Relaxed structures from a DFT study of RuO4 adsorbed on hydroxylated monoclinic ZrO2(-111), with 4.5 bridging OH per nm²

They can include metastable forms and reference structures, such as a clean host or a free molecule. Learned potentials proposed many of the starting structures, and made any amorphous part.

A slab (H12O82RuZr36), relaxed in r2SCAN+rVV10 with the first 45 atoms held:
131
Lattice="11.9703 0 0 -4.9808 11.1149 0 0 0 27" pbc="T T F"
H 0.136 2.003 5.001
H 6.455 5.707 5.001
H 0.808 9.414 5
H 7.439 2.711 5.131
H 1.79 6.416 5.131
H -3.862 10.115 5.135
O -0.314 2.757 5.399
O 6.005 6.461 5.4
O 0.357 10.167 5.4
O 7.946 3.331 5.665
O 2.297 7.037 5.664
O -3.355 10.739 5.665
O 10.665 0.424 6.316
O 5.014 4.129 6.315
O -0.636 7.834 6.316
O 4.149 0.677 6.63
O 8.146 0.699 6.563
Zr 9.684 2.355 6.648
O -1.501 4.382 6.631
O 2.496 4.404 6.561
Zr 4.033 6.059 6.648
O -3.155 8.109 6.562
O 4.819 8.087 6.63
Zr -1.617 9.764 6.647
Zr 3.741 2.632 7.046
Zr -1.91 6.337 7.046
Zr 4.411 10.042 7.046
Zr 6.226 0.108 7.101
Zr 0.575 3.813 7.1
Zr 6.894 7.518 7.101
O 1.75 2.014 7.175
O 8.07 5.719 7.178
O 2.42 9.424 7.178
Zr 0.501 0.4 7.405
Zr 6.821 4.106 7.405
Zr 1.17 7.811 7.405
O 5.89 2.14 7.743
O 0.24 5.845 7.743
O 6.559 9.55 7.743
O -0.659 2.231 8.026
O 5.661 5.936 8.027
O 0.011 9.641 8.027
O 8.57 3.07 8.241
O 2.919 6.775 8.241
O -2.731 10.48 8.24
O 3.798 3.008 8.978
O -1.864 6.707 8.989
O 4.47 10.429 8.995
O 6.692 0.188 9.317
O 1.02 3.898 9.304
O 7.354 7.595 9.333
O 0.24 0.315 9.544
O 6.572 4.02 9.545
O 0.913 7.731 9.545
Zr 5.566 2.024 9.838
Zr -0.096 5.738 9.84
Zr 6.22 9.448 9.871
O 4.248 0.467 10.021
O 4.919 7.873 10.027
O -1.408 4.168 10.059
Zr -0.27 2.334 10.16
Zr 6.041 6.036 10.172
Zr 0.391 9.752 10.165
Zr 8.621 3.54 10.282
Zr 2.968 7.26 10.256
Zr -2.682 10.964 10.253
O 9.749 1.73 10.441
O 4.09 5.436 10.392
O -1.567 9.135 10.406
Zr 8.45 0.149 10.602
Zr 2.774 3.872 10.56
Zr -2.882 7.572 10.592
O 1.788 1.876 10.86
O 8.106 5.546 10.928
O 2.461 9.293 10.895
O 7.299 1.984 11.1
O 1.64 5.695 11.089
O -4.002 9.414 11.119
O 4.56 2.933 11.409
O -1.111 6.613 11.433
O 5.224 10.302 11.476
O -0.209 2.806 12.186
O 6.087 6.495 12.205
O 0.435 10.209 12.179
O 3.314 7.309 12.371
O -2.327 11.074 12.393
O 8.963 3.603 12.535
O 2.456 3.756 12.649
O 8.17 0.082 12.735
O -3.222 7.469 12.692
Zr 1.538 1.776 13.014
Zr 2.17 9.176 13.016
Zr 7.828 5.473 13.068
O 0.248 0.188 13.33
Zr 7.676 2.034 13.345
Zr 2.141 5.791 13.312
O 0.937 7.607 13.299
Zr -3.549 9.506 13.336
Zr 4.563 3.251 13.354
O 6.589 3.856 13.425
Zr -1.073 7.011 13.365
Zr 5.266 10.625 13.495
O 5.732 1.448 13.623
O 0.174 5.264 13.748
Zr -1.194 3.702 13.762
O 4.181 5.213 13.784
Zr 4.958 7.212 13.79
O -1.469 8.948 13.779
Zr -0.692 10.961 13.773
O 6.496 8.904 13.864
O 3.981 9.072 14.019
O 9.886 1.632 14.074
O 3.314 1.765 14.126
O -2.338 5.504 14.118
O 0.59 2.765 14.645
O 1.095 10.053 14.741
O 6.696 6.295 14.77
O 3.005 6.818 15.03
O -2.65 10.536 15.038
H 1.649 10.691 15.211
O 7.818 1.817 15.43
H 7.196 6.855 15.372
H 2.557 7.57 15.434
H 1.866 0.134 15.489
H 0.582 2.399 15.539
O 4.681 10.994 15.669
O 10.066 3.285 15.783
H 7.18 2.067 16.103
Ru 9.91 1.546 16.194
O -0.425 1.335 16.644
O 9.053 1.623 17.644

A slab (H12O82RuZr36), relaxed in r2SCAN+rVV10 with the first 45 atoms held:
131
Lattice="11.9703 0 0 -4.9808 11.1149 0 0 0 27" pbc="T T F"
H 0.136 2.003 5.001
H 6.455 5.707 5.001
H 0.808 9.414 5
H 7.439 2.711 5.131
H 1.79 6.416 5.131
H -3.862 10.115 5.135
O -0.314 2.757 5.399
O 6.005 6.461 5.4
O 0.357 10.167 5.4
O 7.946 3.331 5.665
O 2.297 7.037 5.664
O -3.355 10.739 5.665
O 10.665 0.424 6.316
O 5.014 4.129 6.315
O -0.636 7.834 6.316
O 4.149 0.677 6.63
O 8.146 0.699 6.563
Zr 9.684 2.355 6.648
O -1.501 4.382 6.631
O 2.496 4.404 6.561
Zr 4.033 6.059 6.648
O -3.155 8.109 6.562
O 4.819 8.087 6.63
Zr -1.617 9.764 6.647
Zr 3.741 2.632 7.046
Zr -1.91 6.337 7.046
Zr 4.411 10.042 7.046
Zr 6.226 0.108 7.101
Zr 0.575 3.813 7.1
Zr 6.894 7.518 7.101
O 1.75 2.014 7.175
O 8.07 5.719 7.178
O 2.42 9.424 7.178
Zr 0.501 0.4 7.405
Zr 6.821 4.106 7.405
Zr 1.17 7.811 7.405
O 5.89 2.14 7.743
O 0.24 5.845 7.743
O 6.559 9.55 7.743
O -0.659 2.231 8.026
O 5.661 5.936 8.027
O 0.011 9.641 8.027
O 8.57 3.07 8.241
O 2.919 6.775 8.241
O -2.731 10.48 8.24
O 3.805 3.018 8.993
O -1.848 6.728 8.976
O 4.465 10.419 8.991
O 6.684 0.193 9.323
O 1.04 3.9 9.316
O 7.344 7.611 9.309
O 0.24 0.317 9.544
O 6.557 4.017 9.544
O 0.915 7.724 9.548
Zr -0.088 5.735 9.84
Zr 6.225 9.444 9.846
Zr 5.554 2.035 9.863
O 4.244 0.467 10.007
O -1.403 4.168 10.003
O 4.912 7.873 10.032
Zr -0.279 2.343 10.168
Zr 8.623 3.551 10.25
Zr 6.043 6.04 10.155
Zr 0.386 9.75 10.169
Zr 2.969 7.255 10.287
Zr -2.684 10.976 10.257
O 9.742 1.719 10.412
O 4.1 5.437 10.445
O -1.56 9.145 10.416
Zr 8.422 0.158 10.587
Zr 2.787 3.861 10.59
Zr -2.877 7.579 10.562
O 8.111 5.58 10.844
O 1.778 1.882 10.884
O 2.448 9.277 10.892
O 7.305 1.991 11.111
O 1.646 5.695 11.112
O -4.003 9.413 11.101
O -1.13 6.594 11.413
O 4.55 2.881 11.478
O 5.2 10.286 11.453
O -0.231 2.824 12.186
O 6.134 6.552 12.18
O 0.44 10.257 12.191
O 8.998 3.656 12.38
O -2.313 11.075 12.388
O 3.324 7.368 12.48
O 8.088 0.042 12.697
O 2.479 3.774 12.678
O -3.196 7.47 12.661
Zr 1.509 1.791 13.027
Zr 7.888 5.467 12.988
Zr 2.18 9.188 13.024
O 6.568 3.892 13.211
O 0.896 7.591 13.205
O 0.257 0.189 13.251
Zr 7.74 2.09 13.319
Zr 2.006 5.758 13.337
Zr -3.514 9.516 13.309
Zr -1.093 6.98 13.351
Zr 5.248 10.691 13.39
Zr 4.596 3.282 13.45
O 0.091 5.18 13.717
O 9.822 1.519 13.794
Zr -1.363 3.544 13.783
Zr 5.116 7.343 13.752
O -1.474 8.947 13.782
O 6.512 8.939 13.829
Zr -0.683 10.967 13.784
O 5.825 1.51 13.856
O 4.14 5.368 13.879
O 3.321 1.762 14.095
O -2.343 5.473 14.122
O 3.973 9.157 14.165
O 0.374 2.584 14.743
O 6.864 6.29 14.653
O 1.049 9.98 14.753
O 8.607 3.144 15.008
O -2.653 10.569 15.02
H 0.935 3.199 15.243
O 2.329 4.434 15.325
O 2.36 6.751 15.335
H 1.556 10.555 15.336
H 1.879 0.2 15.433
H 8.133 3.875 15.42
H 7.239 6.598 15.48
H 2.691 7.65 15.484
O 4.848 4.014 15.897
O 4.739 6.733 15.922
Ru 3.697 5.298 16.049
O 3.26 5.388 17.669

A slab (H12O82RuZr36), relaxed in r2SCAN+rVV10 with the first 45 atoms held:
131
Lattice="11.9703 0 0 -4.9808 11.1149 0 0 0 27" pbc="T T F"
H 0.136 2.003 5.001
H 6.455 5.707 5.001
H 0.808 9.414 5
H 7.439 2.711 5.131
H 1.79 6.416 5.131
H -3.862 10.115 5.135
O -0.314 2.757 5.399
O 6.005 6.461 5.4
O 0.357 10.167 5.4
O 7.946 3.331 5.665
O 2.297 7.037 5.664
O -3.355 10.739 5.665
O 10.665 0.424 6.316
O 5.014 4.129 6.315
O -0.636 7.834 6.316
O 4.149 0.677 6.63
O 8.146 0.699 6.563
Zr 9.684 2.355 6.648
O -1.501 4.382 6.631
O 2.496 4.404 6.561
Zr 4.033 6.059 6.648
O -3.155 8.109 6.562
O 4.819 8.087 6.63
Zr -1.617 9.764 6.647
Zr 3.741 2.632 7.046
Zr -1.91 6.337 7.046
Zr 4.411 10.042 7.046
Zr 6.226 0.108 7.101
Zr 0.575 3.813 7.1
Zr 6.894 7.518 7.101
O 1.75 2.014 7.175
O 8.07 5.719 7.178
O 2.42 9.424 7.178
Zr 0.501 0.4 7.405
Zr 6.821 4.106 7.405
Zr 1.17 7.811 7.405
O 5.89 2.14 7.743
O 0.24 5.845 7.743
O 6.559 9.55 7.743
O -0.659 2.231 8.026
O 5.661 5.936 8.027
O 0.011 9.641 8.027
O 8.57 3.07 8.241
O 2.919 6.775 8.241
O -2.731 10.48 8.24
O 3.802 3.027 8.973
O -1.858 6.714 8.989
O 4.475 10.424 8.994
O 6.689 0.193 9.313
O 1.022 3.905 9.308
O 7.355 7.601 9.325
O 0.236 0.312 9.544
O 6.567 4.021 9.55
O 0.911 7.731 9.543
Zr 5.562 2.029 9.836
Zr -0.094 5.742 9.841
Zr 6.228 9.441 9.859
O 4.244 0.462 9.997
O -1.407 4.169 10.034
O 4.917 7.875 10.013
Zr -0.281 2.339 10.162
Zr 6.041 6.042 10.182
Zr 0.387 9.752 10.167
Zr -2.68 10.963 10.249
Zr 8.619 3.554 10.29
Zr 2.97 7.271 10.258
O 9.748 1.729 10.445
O 4.094 5.438 10.423
O -1.561 9.133 10.416
Zr 8.435 0.157 10.583
Zr 2.77 3.876 10.555
Zr -2.881 7.565 10.591
O 1.78 1.878 10.847
O 8.104 5.569 10.907
O 2.45 9.294 10.887
O 7.294 1.987 11.103
O 1.65 5.712 11.097
O -3.999 9.403 11.113
O 4.508 2.872 11.403
O -1.112 6.596 11.439
O 5.224 10.291 11.478
O -0.206 2.837 12.199
O 6.101 6.551 12.203
O 0.445 10.252 12.186
O 3.347 7.37 12.389
O -2.313 11.069 12.382
O 8.989 3.649 12.476
O 8.146 0.077 12.676
O 2.455 3.769 12.652
O -3.214 7.458 12.697
Zr 1.557 1.768 12.991
Zr 2.184 9.207 13.027
O 6.529 3.884 13.149
Zr 7.849 5.461 13.055
O 0.245 0.185 13.245
O 0.942 7.609 13.249
Zr 7.651 2.053 13.327
Zr 4.548 3.277 13.334
Zr 2.141 5.811 13.309
Zr -3.554 9.498 13.32
Zr -1.057 7.001 13.371
Zr 5.268 10.678 13.436
O 5.743 1.494 13.747
Zr -1.216 3.661 13.784
O 0.203 5.244 13.819
O 4.177 5.236 13.792
Zr 4.974 7.257 13.784
O -1.474 8.943 13.786
Zr -0.695 10.958 13.782
O 9.796 1.653 13.948
O 6.491 8.917 13.856
O 3.304 1.767 14.115
O -2.304 5.489 14.123
O 3.992 9.173 14.098
O 0.571 2.625 14.646
O 1.049 10.006 14.741
O 6.694 6.249 14.77
O 3.003 6.863 15.023
O -2.682 10.55 15.016
O 8.135 3.206 15.145
H 1.61 10.623 15.239
O 7.973 0.773 15.333
H 1.825 0.169 15.424
H 7.207 6.793 15.375
H 2.555 7.612 15.431
H 0.901 2.841 15.519
H 7.475 3.605 15.723
O 10.449 3 15.934
O 10.449 0.299 16.105
Ru 9.35 1.618 16.063
O 8.736 1.917 17.604
